Relaxed point defects in In6WO12 (R-3)

Each is one defect in a periodic cell, named by the atoms that it adds and removes. Nearby atoms may have rearranged, and its site needn't be the most stable one. Unless it was free, the lattice is the bulk crystal's, which may come from another functional.

One interstitial H atom (HIn24O48W4, atomic moments summing to 0.9 μB), loosely relaxed in r2SCAN:
77
Lattice="-4.7587 -8.2424 0 4.7587 -8.2424 0 0 -5.4949 11.9346" pbc="T T T"
In 0.862 -13.025 0.196
In -2.224 -10.698 0.199
In 1.334 -9.191 0.2
O -1.144 -12.614 0.535
O 1.987 -11.132 0.537
O -0.868 -9.163 0.537
O -4.083 -9.675 1.05
O 3.15 -8.093 1.049
O 0.905 -15.148 1.051
O -0.941 -6.782 1.891
O 1.595 -5.632 1.896
O -0.673 -4.012 1.895
O 0.847 -12.776 2.427
O -1.998 -10.808 2.43
O 1.127 -9.333 2.431
In -1.366 -12.752 2.766
In 2.212 -11.256 2.768
In -0.872 -8.901 2.765
W -0.009 -5.475 2.954
In 1.337 -14.697 3.175
In -3.91 -10.27 3.174
In 2.544 -7.94 3.172
O -0.863 -14.643 3.526
O 3.596 -9.872 3.524
O -2.761 -8.394 3.526
O 0.661 -6.943 4.013
O -1.611 -5.328 4.016
O 0.922 -4.163 4.018
O -0.971 -12.251 4.9
O 1.585 -11.174 4.907
O -0.634 -9.489 4.903
O 1.138 -14.867 5.398
O -3.956 -10.014 5.392
O 2.793 -8.029 5.394
In -0.845 -14.384 5.784
In 3.362 -9.988 5.783
In -2.547 -8.54 5.787
W -0.014 -10.965 5.931
In 2.544 -13.471 6.138
In -3.454 -11.927 6.14
In 0.882 -7.504 6.139
O -2.77 -13.855 6.496
O 3.872 -11.917 6.499
O -1.129 -7.132 6.495
O 0.602 -12.612 6.964
O -1.732 -10.686 6.958
O 1.095 -9.615 6.96
H 0.043 -11.021 7.646
O -0.892 -17.802 7.897
O 1.594 -16.564 7.901
O -0.724 -15.031 7.901
O 2.769 -13.565 8.387
O -3.642 -12.077 8.387
O 0.854 -7.268 8.386
In -2.557 -13.976 8.734
In 3.873 -11.675 8.734
In -1.337 -7.258 8.733
W -0.009 -16.467 8.955
In 0.864 -13.065 9.137
In -2.249 -10.677 9.127
In 1.367 -9.172 9.131
O -1.135 -12.588 9.459
O 1.959 -11.138 9.46
O -0.845 -9.181 9.462
O 0.675 -17.923 10.019
O -1.609 -16.334 10.023
O 0.909 -15.149 10.023
O -3.161 -13.841 10.856
O 4.057 -12.264 10.858
O -0.915 -6.802 10.854
O 0.849 -12.777 11.369
O -1.998 -10.809 11.366
O 1.127 -9.331 11.37
In -1.35 -12.748 11.706
In 2.202 -11.243 11.708
In -0.877 -8.921 11.705
W 4.75 -13.718 11.921

One interstitial H atom (HIn24O48W4, charge +1), loosely relaxed in HSE06:
77
Lattice="-4.7587 -8.2424 0 4.7587 -8.2424 0 0 -5.4949 11.9346" pbc="T T T"
W 4.746 -8.238 0.022
In -2.211 -10.704 0.21
In 1.373 -9.196 0.214
In 0.921 -13.079 0.297
O -1.096 -12.636 0.55
O 1.984 -11.141 0.549
O -0.83 -9.192 0.547
O 0.926 -15.19 1.09
O -4.115 -9.72 1.059
O 3.174 -8.074 1.098
O -0.889 -6.815 1.932
O 1.597 -5.58 1.921
O -0.721 -4.041 1.945
O -1.993 -10.807 2.423
O 0.887 -12.795 2.474
O 1.152 -9.332 2.453
In -1.338 -12.743 2.762
In 2.212 -11.232 2.802
In -0.855 -8.927 2.78
W 0.005 -5.473 2.99
In 1.358 -14.713 3.212
In -3.884 -10.273 3.192
In 2.558 -7.951 3.228
O -0.863 -14.643 3.55
O 3.627 -9.857 3.563
O -2.745 -8.402 3.555
O 0.739 -6.928 4.045
O -1.574 -5.402 4.073
O 0.893 -4.148 4.051
O -0.939 -12.21 4.865
O 1.625 -11.144 4.945
O -0.627 -9.495 4.924
O 1.125 -14.833 5.429
O -3.891 -10.029 5.431
O 2.802 -8.054 5.536
In -0.836 -14.232 5.718
In 3.432 -10.024 5.775
In -2.564 -8.49 5.788
W 0.011 -10.929 5.975
In 0.864 -7.494 6.144
In 2.534 -13.449 6.167
In -3.415 -11.925 6.177
O -2.752 -13.846 6.523
O 3.904 -11.932 6.537
O -1.137 -7.141 6.528
O 0.593 -12.523 6.997
O -1.586 -10.819 7.042
O 0.944 -9.713 7.076
H -1.376 -15.856 7.272
O -0.877 -15.199 7.8
O -0.851 -17.822 7.92
O 1.592 -16.592 7.931
O 2.764 -13.582 8.399
O -3.61 -12.057 8.431
O 0.862 -7.303 8.387
In -2.602 -13.982 8.777
In 3.887 -11.725 8.753
In -1.326 -7.271 8.752
W 0.076 -16.626 9.092
In 0.896 -12.981 9.148
In -2.119 -10.77 9.17
In 1.341 -9.2 9.19
O -1.121 -12.686 9.505
O 2.01 -11.136 9.511
O -0.854 -9.177 9.528
O 0.791 -15.114 9.938
O -1.584 -16.412 10.023
O 0.751 -17.969 10.107
O -3.163 -13.916 10.897
O 4.103 -12.292 10.877
O -0.994 -6.79 10.892
O 0.899 -12.799 11.379
O -1.964 -10.851 11.4
O 1.14 -9.339 11.405
In -1.314 -12.785 11.75
In 2.232 -11.25 11.752
In -0.86 -8.92 11.765

One interstitial H atom (HIn24O48W4, atomic moments summing to 1 μB), loosely relaxed in HSE06:
77
Lattice="-4.7587 -8.2424 0 4.7587 -8.2424 0 0 -5.4949 11.9346" pbc="T T T"
W 4.746 -8.236 0.03
In -2.196 -10.703 0.198
In 1.376 -9.191 0.207
In 0.914 -13.066 0.25
O 1.991 -11.129 0.544
O -1.098 -12.633 0.563
O -0.825 -9.171 0.551
O 0.896 -15.179 1.105
O -4.108 -9.714 1.069
O 3.157 -8.085 1.108
O -0.9 -6.806 1.932
O 1.597 -5.586 1.934
O -0.719 -4.036 1.951
O -1.99 -10.802 2.424
O 0.899 -12.798 2.454
O 1.143 -9.336 2.46
In -1.322 -12.741 2.753
In 2.211 -11.23 2.8
In -0.862 -8.916 2.781
W 0.001 -5.469 2.992
In 1.36 -14.711 3.213
In -3.878 -10.269 3.199
In 2.557 -7.955 3.228
O -0.859 -14.648 3.544
O 3.632 -9.86 3.563
O -2.746 -8.401 3.57
O 0.726 -6.936 4.04
O -1.576 -5.4 4.078
O 0.889 -4.151 4.057
O -0.909 -12.22 4.834
O 1.635 -11.143 4.936
O -0.637 -9.5 4.923
O 1.124 -14.848 5.435
O -3.896 -10.038 5.438
O 2.784 -8.06 5.511
In -0.832 -14.219 5.708
In 3.421 -10.022 5.791
In -2.584 -8.496 5.84
W 0.011 -10.925 5.97
In 0.861 -7.474 6.147
In 2.535 -13.449 6.182
In -3.432 -11.94 6.193
O -2.748 -13.854 6.498
O 3.9 -11.926 6.542
O -1.143 -7.129 6.512
O 0.623 -12.536 6.978
O -1.567 -10.897 7.023
O 0.932 -9.719 7.07
H -1.363 -15.85 7.282
O -0.857 -15.168 7.766
O -0.938 -17.8 7.935
O 1.756 -16.809 8.005
O 2.777 -13.581 8.41
O -3.609 -12.098 8.416
O 0.841 -7.286 8.361
In -2.572 -14.013 8.806
In 3.91 -11.7 8.777
In -1.336 -7.298 8.759
W 0.057 -16.589 9.083
In 0.895 -12.956 9.133
In -2.192 -10.674 9.137
In 1.386 -9.173 9.197
O -1.124 -12.648 9.493
O 2.015 -11.13 9.515
O -0.774 -9.197 9.553
O 0.837 -15.097 9.894
O -1.687 -16.263 10.028
O 0.704 -18.066 10.083
O -3.175 -13.852 10.913
O 4.058 -12.308 10.896
O -0.971 -6.801 10.901
O 0.898 -12.797 11.378
O -1.952 -10.836 11.415
O 1.151 -9.36 11.447
In -1.301 -12.765 11.726
In 2.229 -11.249 11.756
In -0.85 -8.932 11.758

One interstitial H atom (HIn24O48W4, charge -1), loosely relaxed in HSE06:
77
Lattice="-4.7587 -8.2424 0 4.7587 -8.2424 0 0 -5.4949 11.9346" pbc="T T T"
In 0.868 -13.013 0.196
In -2.215 -10.709 0.197
In 1.32 -9.191 0.196
O -1.139 -12.617 0.544
O 1.988 -11.125 0.545
O -0.872 -9.168 0.546
O 0.897 -15.149 1.044
O -4.077 -9.667 1.043
O 3.154 -8.101 1.04
O -0.916 -6.792 1.878
O 1.591 -5.61 1.885
O -0.691 -4.035 1.88
O 0.855 -12.78 2.422
O -2.006 -10.813 2.427
O 1.128 -9.324 2.425
In -1.343 -12.722 2.825
In 2.173 -11.252 2.825
In -0.853 -8.935 2.826
W -0.009 -5.476 2.922
In 1.33 -14.71 3.177
In -3.914 -10.255 3.177
In 2.56 -7.94 3.173
O -0.859 -14.629 3.494
O 3.586 -9.88 3.492
O -2.746 -8.403 3.497
O 0.677 -6.935 3.989
O -1.606 -5.354 3.993
O 0.9 -4.159 3.994
O -0.991 -12.253 4.971
O 1.599 -11.187 4.97
O -0.624 -9.48 4.973
O 1.146 -14.911 5.365
O -3.998 -10.002 5.36
O 2.825 -8.002 5.36
In -0.824 -14.353 5.781
In 3.323 -9.99 5.781
In -2.529 -8.575 5.786
In 2.537 -13.47 6.104
In -3.449 -11.923 6.105
W -0.008 -10.971 6.124
In 0.886 -7.514 6.104
O -2.786 -13.863 6.497
O 3.888 -11.93 6.499
O -1.125 -7.117 6.496
O 0.626 -12.701 6.921
O -1.827 -10.646 6.916
O 1.183 -9.564 6.918
H -0.013 -10.963 7.781
O -0.844 -17.816 7.897
O 1.587 -16.516 7.903
O -0.758 -15.058 7.901
O 2.77 -13.56 8.399
O -3.638 -12.082 8.399
O 0.847 -7.273 8.395
In -2.574 -13.976 8.715
In 3.878 -11.692 8.714
In -1.326 -7.247 8.713
W -0.009 -16.466 8.943
In 0.864 -13.039 9.111
In -2.236 -10.688 9.109
In 1.349 -9.182 9.111
O -1.139 -12.607 9.46
O 1.98 -11.13 9.463
O -0.861 -9.172 9.464
O 0.707 -17.899 10.019
O -1.607 -16.372 10.019
O 0.873 -15.13 10.021
O -3.167 -13.839 10.856
O 4.059 -12.27 10.859
O -0.907 -6.798 10.854
O 0.858 -12.771 11.361
O -2 -10.821 11.362
O 1.118 -9.324 11.366
In -1.341 -12.759 11.703
In 2.207 -11.232 11.706
In -0.89 -8.925 11.702
W 4.751 -13.719 11.917

One interstitial B atom (BIn24O48W4, charge +3), loosely relaxed in r2SCAN:
77
Lattice="-4.7587 -8.2424 0 4.7587 -8.2424 0 0 -5.4949 11.9346" pbc="T T T"
W -4.705 -8.224 0.031
In 0.901 -13.008 0.208
In -2.206 -10.689 0.191
In 1.398 -9.177 0.178
O -1.101 -12.621 0.569
O 1.986 -11.119 0.616
O -0.833 -9.166 0.555
O 0.978 -15.178 1.082
O -4.086 -9.704 1.097
O 3.192 -8.038 1.065
O 1.692 -5.702 1.877
O -0.707 -4.014 1.905
O -0.863 -6.782 1.953
O -1.967 -10.816 2.444
O 0.927 -12.816 2.481
O 1.153 -9.247 2.484
W 0.136 -5.375 2.718
In -1.238 -12.711 2.791
In 2.112 -11.172 2.828
In -0.869 -8.933 2.753
In 1.297 -14.739 3.194
In -3.851 -10.264 3.201
In 2.69 -8.009 3.157
O 3.644 -9.935 3.531
O -0.873 -14.625 3.555
O -2.729 -8.382 3.6
O 0.932 -4.237 3.994
O 0.448 -6.885 4.197
O -1.475 -5.566 4.18
B -0.718 -6.505 4.826
O -0.988 -12.242 4.933
O -0.606 -9.51 4.903
O 1.625 -11.294 4.989
O 1.131 -14.773 5.428
O -3.88 -10.105 5.39
O 2.82 -8.086 5.357
In -0.869 -14.397 5.806
In 3.403 -10.054 5.759
In -2.649 -8.504 5.827
W -0.12 -10.932 5.998
O -1.008 -7 6.07
In 2.271 -13.181 6.207
In -3.449 -12.003 6.163
In 1.052 -7.665 6.366
O -2.777 -13.923 6.528
O 3.911 -11.95 6.508
O 1.033 -9.703 7.046
O 0.483 -12.425 7.118
O -1.615 -10.698 7.067
O -0.769 -17.79 7.828
O 1.69 -16.494 7.859
O -0.726 -15.033 7.909
O 2.744 -13.565 8.32
O -3.591 -12.093 8.377
O 0.745 -7.279 8.441
In 3.925 -11.711 8.725
In -2.563 -14.008 8.778
In -1.475 -7.219 8.923
W -0.023 -16.488 8.953
In 0.855 -13.034 9.185
In -2.22 -10.722 9.204
In 1.272 -9.223 9.207
O -1.155 -12.624 9.545
O 2.047 -11.132 9.474
O -0.882 -9.172 9.526
O 0.725 -17.901 10.007
O -1.593 -16.371 9.995
O 0.993 -15.151 9.98
O -3.145 -13.967 10.889
O 4.167 -12.282 10.851
O -0.981 -6.791 10.95
O 0.895 -12.757 11.391
O -1.97 -10.813 11.439
O 1.14 -9.347 11.426
In 2.327 -11.267 11.643
In -1.316 -12.759 11.729
In -0.886 -8.882 11.706

One interstitial B atom (BIn24O48W4, charge +1), loosely relaxed in r2SCAN:
77
Lattice="-4.7587 -8.2424 0 4.7587 -8.2424 0 0 -5.4949 11.9346" pbc="T T T"
W -0.021 -16.447 0.045
In 0.874 -13.003 0.178
In -2.216 -10.653 0.245
In 1.336 -9.227 0.267
O -1.146 -12.593 0.497
O 2.024 -11.166 0.563
O -0.86 -9.123 0.631
O 0.847 -15.087 1.061
O -4.006 -9.605 1.106
O 3.145 -8.151 1.104
O -1.073 -6.619 1.833
O 1.613 -5.651 1.846
O -0.472 -3.843 1.868
O 0.824 -12.769 2.408
O -2.001 -10.854 2.514
O 1.113 -9.408 2.481
In -1.346 -12.844 2.652
In 2.244 -11.305 2.799
In -0.856 -8.912 2.847
W 0.002 -5.424 2.855
In 1.415 -14.67 3.131
In -3.936 -10.302 3.162
In 2.49 -7.976 3.2
O -0.819 -14.75 3.533
O 3.574 -9.868 3.594
O -2.729 -8.382 3.587
O 0.487 -7.034 3.852
O -1.653 -5.111 3.868
O 0.93 -4.317 4.113
O -0.876 -12.455 4.752
O 1.582 -11.187 4.945
O -0.596 -9.603 5.037
O 1.282 -14.761 5.428
O -4.025 -10.058 5.377
O 2.531 -7.949 5.444
In -0.789 -14.599 5.751
In 3.228 -9.884 5.819
In -2.841 -8.482 5.815
W 0.011 -11.441 5.922
In 0.728 -6.67 6.03
In 2.972 -13.521 6.086
In -3.512 -11.899 6.237
B -0.258 -9.093 6.3
O -2.425 -13.67 6.645
O 3.806 -11.689 6.649
O -1.004 -8.054 6.741
O -1.555 -10.992 6.947
O 0.756 -9.717 6.95
O 0.727 -12.6 7.07
O -0.382 -15.046 7.832
O -1.253 -17.607 7.988
O 1.548 -16.932 7.961
O 0.891 -7.226 8.332
O 2.819 -13.672 8.352
O -3.642 -12.058 8.425
In -2.524 -13.987 8.84
In 3.881 -11.609 8.818
In -1.298 -7.298 8.872
W -0.031 -16.458 9.015
In -2.214 -10.666 9.079
In 1.439 -9.141 9.068
In 0.935 -13.142 9.194
O 1.924 -11.162 9.442
O -1.074 -12.642 9.477
O -0.786 -9.214 9.474
O 0.465 -18.03 10.01
O -1.587 -16.044 10.053
O 1.043 -15.253 10.061
O -3.169 -13.772 10.909
O 3.978 -12.319 10.879
O -0.856 -6.852 10.928
O -2.006 -10.792 11.304
O 1.196 -9.281 11.315
O 0.872 -12.82 11.397
In -1.337 -12.737 11.688
In 2.182 -11.216 11.651
In -0.833 -8.946 11.692

One interstitial B atom (BIn24O48W4, charge +2, atomic moments summing to 0.9 μB), loosely relaxed in r2SCAN:
77
Lattice="-4.7587 -8.2424 0 4.7587 -8.2424 0 0 -5.4949 11.9346" pbc="T T T"
W -4.705 -8.231 0.034
In 0.884 -13.011 0.227
In -2.197 -10.708 0.209
In 1.394 -9.179 0.171
O -0.808 -9.192 0.497
O -1.121 -12.637 0.578
O 1.953 -11.124 0.597
O 0.938 -15.165 1.083
O -4.055 -9.693 1.09
O 3.196 -8.072 1.058
O -0.947 -6.803 1.881
O 1.744 -5.802 1.955
O -0.754 -3.947 1.979
O -1.919 -10.779 2.417
O 0.906 -12.792 2.49
O 1.158 -9.222 2.467
In -0.872 -8.895 2.718
W 0.12 -5.39 2.707
In -1.299 -12.715 2.826
In 2.118 -11.146 2.823
In 1.328 -14.723 3.182
In -3.845 -10.288 3.202
In 2.682 -7.963 3.15
O 3.646 -9.88 3.542
O -0.827 -14.63 3.583
O -2.736 -8.383 3.609
O 1.07 -4.125 3.918
O 0.431 -6.951 4.156
O -1.457 -5.578 4.162
B -0.693 -6.543 4.8
O -0.604 -9.542 4.882
O -0.959 -12.268 4.958
O 1.645 -11.276 4.997
O 1.154 -14.769 5.445
O -3.894 -10.073 5.429
O 2.81 -8.064 5.374
In 3.415 -10.034 5.748
In -0.857 -14.388 5.816
In -2.664 -8.477 5.822
W -0.117 -10.923 6.001
In -3.453 -12.009 6.097
O -0.996 -7.013 6.06
In 2.294 -13.17 6.184
In 1.048 -7.668 6.378
O -2.791 -13.926 6.521
O 3.924 -11.947 6.495
O 0.499 -12.444 7.113
O -1.596 -10.711 7.083
O 1.027 -9.708 7.068
O -0.783 -17.783 7.822
O 1.691 -16.512 7.872
O -0.735 -15.036 7.912
O 2.762 -13.568 8.315
O -3.593 -12.083 8.355
O 0.743 -7.281 8.463
In 3.927 -11.71 8.726
In -2.578 -13.991 8.771
In -1.491 -7.225 8.947
W -0.038 -16.491 8.959
In 0.862 -13.025 9.168
In -2.236 -10.715 9.202
In 1.252 -9.228 9.229
O -1.154 -12.621 9.532
O 2.047 -11.129 9.479
O -0.891 -9.174 9.548
O 0.695 -17.914 10.01
O -1.597 -16.378 10.005
O 1 -15.152 9.963
O 4.146 -12.299 10.845
O -3.149 -13.944 10.877
O -0.973 -6.819 10.968
O 0.899 -12.763 11.374
O -1.993 -10.81 11.429
O 1.13 -9.372 11.457
In -1.316 -12.759 11.724
In 2.308 -11.286 11.687
In -0.892 -8.911 11.761

One interstitial B atom (BIn24O48W4, charge +3), loosely relaxed in HSE06:
77
Lattice="-4.7587 -8.2424 0 4.7587 -8.2424 0 0 -5.4949 11.9346" pbc="T T T"
W -4.703 -8.219 0.03
In 0.899 -12.992 0.214
In -2.204 -10.698 0.202
In 1.398 -9.178 0.175
O -0.835 -9.164 0.55
O -1.106 -12.627 0.573
O 1.982 -11.117 0.617
O 0.924 -15.158 1.09
O -4.041 -9.674 1.097
O 3.195 -8.085 1.066
O 1.679 -5.681 1.884
O -0.715 -4.024 1.905
O -0.856 -6.783 1.962
O -1.968 -10.822 2.446
O 0.931 -12.807 2.481
O 1.154 -9.239 2.483
In -0.871 -8.932 2.74
W 0.129 -5.37 2.726
In -1.226 -12.711 2.798
In 2.094 -11.15 2.835
In 1.286 -14.735 3.193
In -3.839 -10.249 3.202
In 2.715 -8.025 3.15
O 3.657 -9.937 3.527
O -0.872 -14.632 3.55
O -2.72 -8.369 3.599
O 0.907 -4.24 4.002
O 0.45 -6.889 4.192
O -1.475 -5.582 4.189
B -0.709 -6.534 4.814
O -0.938 -12.281 4.938
O -0.616 -9.571 4.871
O 1.652 -11.271 4.998
O 1.129 -14.764 5.428
O -3.87 -10.1 5.388
O 2.817 -8.083 5.359
In -0.873 -14.396 5.807
In 3.413 -10.047 5.754
In -2.689 -8.47 5.827
W -0.125 -10.931 6.003
O -1 -7.044 6.047
In 2.277 -13.164 6.185
In -3.472 -12.002 6.172
In 1.058 -7.653 6.372
O -2.782 -13.915 6.531
O 3.911 -11.941 6.511
O 0.994 -9.687 7.041
O 0.516 -12.418 7.11
O -1.608 -10.743 7.071
O -0.736 -17.785 7.819
O 1.69 -16.476 7.863
O -0.74 -15.043 7.913
O 2.753 -13.568 8.312
O -3.603 -12.087 8.388
O 0.756 -7.283 8.453
In 3.913 -11.722 8.725
In -2.572 -13.993 8.776
In -1.487 -7.217 8.945
W -0.028 -16.487 8.955
In 0.863 -13.031 9.172
In -2.227 -10.728 9.214
In 1.246 -9.223 9.209
O -1.148 -12.627 9.535
O 2.042 -11.121 9.463
O -0.896 -9.175 9.529
O 0.743 -17.883 10.01
O -1.573 -16.395 10.006
O 0.992 -15.139 9.969
O -3.151 -13.924 10.889
O 4.129 -12.304 10.854
O -0.953 -6.816 10.963
O 0.906 -12.757 11.387
O -1.978 -10.825 11.443
O 1.133 -9.343 11.426
In 2.313 -11.25 11.635
In -1.291 -12.757 11.717
In -0.896 -8.894 11.707

One interstitial B atom (BIn24O48W4, charge +2, atomic moments summing to 1 μB), relaxed in HSE06:
77
Lattice="-4.7587 -8.2424 0 4.7587 -8.2424 0 0 -5.4949 11.9346" pbc="T T T"
W -4.702 -8.23 0.022
In -2.185 -10.717 0.212
In 1.387 -9.189 0.171
In 0.882 -12.99 0.252
O -0.805 -9.191 0.483
O -1.125 -12.646 0.587
O 1.965 -11.124 0.612
O 3.188 -8.12 1.042
O 0.879 -15.154 1.088
O -4.024 -9.676 1.087
O -0.95 -6.827 1.881
O 1.723 -5.829 1.941
O -0.775 -3.989 1.991
O -1.9 -10.763 2.411
O 0.89 -12.793 2.504
O 1.151 -9.238 2.48
In -0.875 -8.885 2.703
W 0.109 -5.399 2.722
In 2.103 -11.151 2.842
In -1.347 -12.715 2.854
In 2.689 -7.983 3.125
In 1.294 -14.725 3.18
In -3.827 -10.282 3.197
O 3.658 -9.893 3.524
O -0.848 -14.641 3.577
O -2.74 -8.37 3.615
O 1.16 -4.132 3.89
O 0.426 -6.914 4.169
O -1.456 -5.571 4.192
B -0.712 -6.539 4.812
O -0.603 -9.57 4.873
O -0.903 -12.288 4.974
O 1.666 -11.26 5.013
O 1.142 -14.75 5.445
O -3.886 -10.08 5.412
O 2.799 -8.074 5.364
In 3.424 -10.034 5.735
In -0.868 -14.407 5.807
In -2.694 -8.46 5.826
W -0.122 -10.914 6.01
In -3.467 -12.015 6.092
O -0.994 -7.044 6.051
In 2.276 -13.147 6.194
In 1.055 -7.656 6.388
O -2.785 -13.915 6.525
O 3.925 -11.941 6.494
O 0.535 -12.402 7.137
O -1.598 -10.725 7.077
O 0.999 -9.681 7.064
O -0.748 -17.78 7.815
O 1.691 -16.491 7.868
O -0.752 -15.044 7.915
O 2.765 -13.569 8.315
O -3.598 -12.074 8.36
O 0.754 -7.277 8.462
In 3.921 -11.716 8.721
In -2.578 -13.975 8.767
W -0.037 -16.491 8.957
In -1.492 -7.225 8.955
In 0.871 -13.017 9.176
In -2.236 -10.721 9.213
In 1.245 -9.224 9.233
O -1.149 -12.617 9.538
O 2.059 -11.114 9.486
O -0.893 -9.183 9.546
O 0.712 -17.887 10.015
O -1.587 -16.397 10.003
O 0.999 -15.147 9.952
O 4.118 -12.33 10.839
O -3.155 -13.91 10.874
O -0.947 -6.845 10.965
O 0.911 -12.77 11.364
O -2.01 -10.814 11.434
O 1.127 -9.359 11.455
In -1.29 -12.752 11.721
In 2.305 -11.282 11.686
In -0.9 -8.918 11.751

One interstitial B atom (BIn24O48W4, charge +1), loosely relaxed in HSE06:
77
Lattice="-4.7587 -8.2424 0 4.7587 -8.2424 0 0 -5.4949 11.9346" pbc="T T T"
W -0.007 -16.44 0.051
In 0.88 -12.997 0.177
In -2.219 -10.671 0.248
In 1.328 -9.222 0.274
O -1.137 -12.593 0.493
O 2.017 -11.155 0.558
O -0.874 -9.123 0.629
O 0.845 -15.081 1.07
O -3.982 -9.58 1.116
O 3.158 -8.17 1.109
O -1 -6.624 1.806
O 1.62 -5.572 1.844
O -0.508 -3.846 1.865
O 0.827 -12.767 2.404
O -2.01 -10.857 2.514
O 1.103 -9.41 2.482
In -1.328 -12.839 2.649
In 2.237 -11.303 2.795
In -0.867 -8.939 2.831
W 0.003 -5.42 2.838
In 1.39 -14.67 3.148
In -3.944 -10.3 3.169
In 2.505 -7.999 3.205
O -0.828 -14.746 3.537
O 3.563 -9.88 3.599
O -2.708 -8.369 3.601
O 0.561 -6.996 3.831
O -1.668 -5.178 3.843
O 0.853 -4.282 4.123
O -0.856 -12.447 4.753
O 1.605 -11.221 4.975
O -0.525 -9.611 5.025
O 1.259 -14.736 5.445
O -4.03 -10.025 5.372
O 2.54 -7.966 5.446
In -0.811 -14.604 5.757
In 3.227 -9.898 5.844
In -2.86 -8.448 5.825
W 0.027 -11.454 5.935
In 0.734 -6.698 6.002
In 3.025 -13.55 6.056
In -3.511 -11.862 6.232
B -0.283 -9.137 6.289
O -2.459 -13.647 6.601
O 3.831 -11.712 6.64
O -1.019 -8.101 6.753
O -1.564 -10.955 6.917
O 0.748 -9.742 6.974
O 0.665 -12.608 7.11
O -0.498 -15.084 7.836
O 1.468 -16.921 7.929
O -1.265 -17.661 8.011
O 2.819 -13.671 8.348
O 0.926 -7.222 8.328
O -3.631 -12.043 8.429
In -2.517 -13.958 8.81
In 3.886 -11.605 8.816
In -1.192 -7.247 8.867
W -0.032 -16.458 9.025
In -2.199 -10.659 9.078
In 1.457 -9.153 9.07
In 0.952 -13.132 9.22
O -1.065 -12.636 9.476
O 1.932 -11.176 9.462
O -0.803 -9.186 9.467
O 0.499 -18.013 10.011
O -1.594 -16.12 10.075
O 0.988 -15.224 10.054
O -3.177 -13.749 10.897
O 3.972 -12.33 10.888
O -0.83 -6.853 10.939
O -2.006 -10.795 11.304
O 1.178 -9.285 11.314
O 0.881 -12.819 11.412
In -1.331 -12.741 11.676
In 2.182 -11.206 11.656
In -0.848 -8.945 11.683

One interstitial Mg atom (In24MgO48W4, charge +2), loosely relaxed in r2SCAN:
77
Lattice="-4.7587 -8.2424 0 4.7587 -8.2424 0 0 -5.4949 11.9346" pbc="T T T"
W 0 -16.485 0.011
In 0.868 -13.038 0.201
In -2.209 -10.719 0.199
In 1.342 -9.213 0.199
O -1.13 -12.631 0.566
O 1.987 -11.146 0.568
O -0.859 -9.191 0.567
O 0.937 -15.179 1.064
O -4.1 -9.712 1.06
O 3.153 -8.077 1.059
O -0.937 -6.82 1.872
O 1.617 -5.649 1.876
O -0.678 -4.018 1.883
O 0.848 -12.791 2.465
O -1.984 -10.824 2.462
O 1.136 -9.356 2.465
In -1.338 -12.751 2.806
In 2.193 -11.264 2.807
In -0.858 -8.955 2.803
W 0.001 -5.499 2.751
In 1.34 -14.699 3.187
In -3.883 -10.298 3.186
In 2.543 -7.975 3.185
O -0.897 -14.658 3.559
O 3.626 -9.925 3.553
O -2.729 -8.38 3.555
O 0.668 -6.906 4.046
O -1.557 -5.374 4.049
O 0.891 -4.21 4.046
O -1.065 -12.234 4.992
O 1.616 -11.292 4.996
O -0.543 -9.445 4.993
O 1.059 -14.798 5.41
O -3.823 -10.002 5.409
O 2.768 -8.169 5.411
Mg 0 -5.494 5.399
In -0.983 -14.481 5.768
In 3.518 -10.096 5.764
In -2.533 -8.389 5.766
W -0.001 -10.988 6.04
In 2.247 -13.3 6.192
In -3.124 -11.778 6.195
In 0.88 -7.887 6.198
O -2.966 -13.896 6.408
O 4.002 -12.103 6.405
O -1.034 -6.969 6.404
O 0.465 -12.495 7.119
O -1.532 -10.646 7.124
O 1.065 -9.835 7.124
O -0.784 -17.896 7.843
O 1.618 -16.461 7.846
O -0.83 -15.099 7.847
O 2.723 -13.535 8.35
O -3.566 -12.075 8.353
O 0.844 -7.36 8.355
In -2.588 -14.033 8.727
In 3.932 -11.708 8.725
In -1.345 -7.227 8.726
W -0.001 -16.485 8.933
In 0.864 -13.028 9.229
In -2.199 -10.718 9.232
In 1.332 -9.223 9.234
O -1.161 -12.656 9.499
O 2.027 -11.161 9.502
O -0.866 -9.15 9.506
O 0.731 -17.898 9.994
O -1.589 -16.416 9.996
O 0.856 -15.145 9.995
O -3.17 -13.949 10.854
O 4.153 -12.256 10.853
O -0.977 -6.76 10.854
O 0.855 -12.781 11.417
O -1.977 -10.835 11.422
O 1.123 -9.36 11.423
In -1.384 -12.817 11.687
In 2.276 -11.279 11.691
In -0.888 -8.879 11.694
